Relaxed crystal structures

Rb2SeF6 (Fm-3m), relaxed in r2SCAN+rVV10:
{"group": "Fm-3m", "cell": {"a": 8.511}, "sites": [["Rb", "8c", 0.25, 0.25, 0.25], ["Se", "4a", 0, 0, 0], ["F", "24e", 0.2284, 0, 0]]}

Rb2TeF6 (Fm-3m), relaxed in r2SCAN+rVV10:
{"group": "Fm-3m", "cell": {"a": 8.728}, "sites": [["Rb", "8c", 0.25, 0.25, 0.25], ["Te", "4a", 0, 0, 0], ["F", "24e", 0.2375, 0, 0]]}

Cs2TeF6 (P63mc), relaxed in r2SCAN+rVV10:
{"group": "P6_3mc", "cell": {"a": 6.784, "c": 9.264}, "sites": [["Cs", "2b", "1/3", "2/3", 0.89], ["Cs", "2a", 0, 0, 0.6387], ["Te", "2b", "1/3", "2/3", 0.3277], ["F", "6c", 0.1588, 0.8412, 0.391], ["F", "6c", 0.459, 0.541, 0.1857]]}

Cs2TeF6 (P31c), relaxed in r2SCAN+rVV10:
{"group": "P31c", "cell": {"a": 6.991, "c": 8.718}, "sites": [["Cs", "2a", 0, 0, 0], ["Cs", "2b", "1/3", "2/3", 0.2737], ["Te", "2b", "1/3", "2/3", 0.8092], ["F", "6c", 0.097, 0.5, 0.9588], ["F", "6c", 0.0979, 0.7651, 0.7458]]}

Rb2SF6 (Fm-3m), relaxed in r2SCAN+rVV10:
{"group": "Fm-3m", "cell": {"a": 8.4}, "sites": [["Rb", "8c", 0.25, 0.25, 0.25], ["S", "4a", 0, 0, 0], ["F", "24e", 0.2215, 0, 0]]}
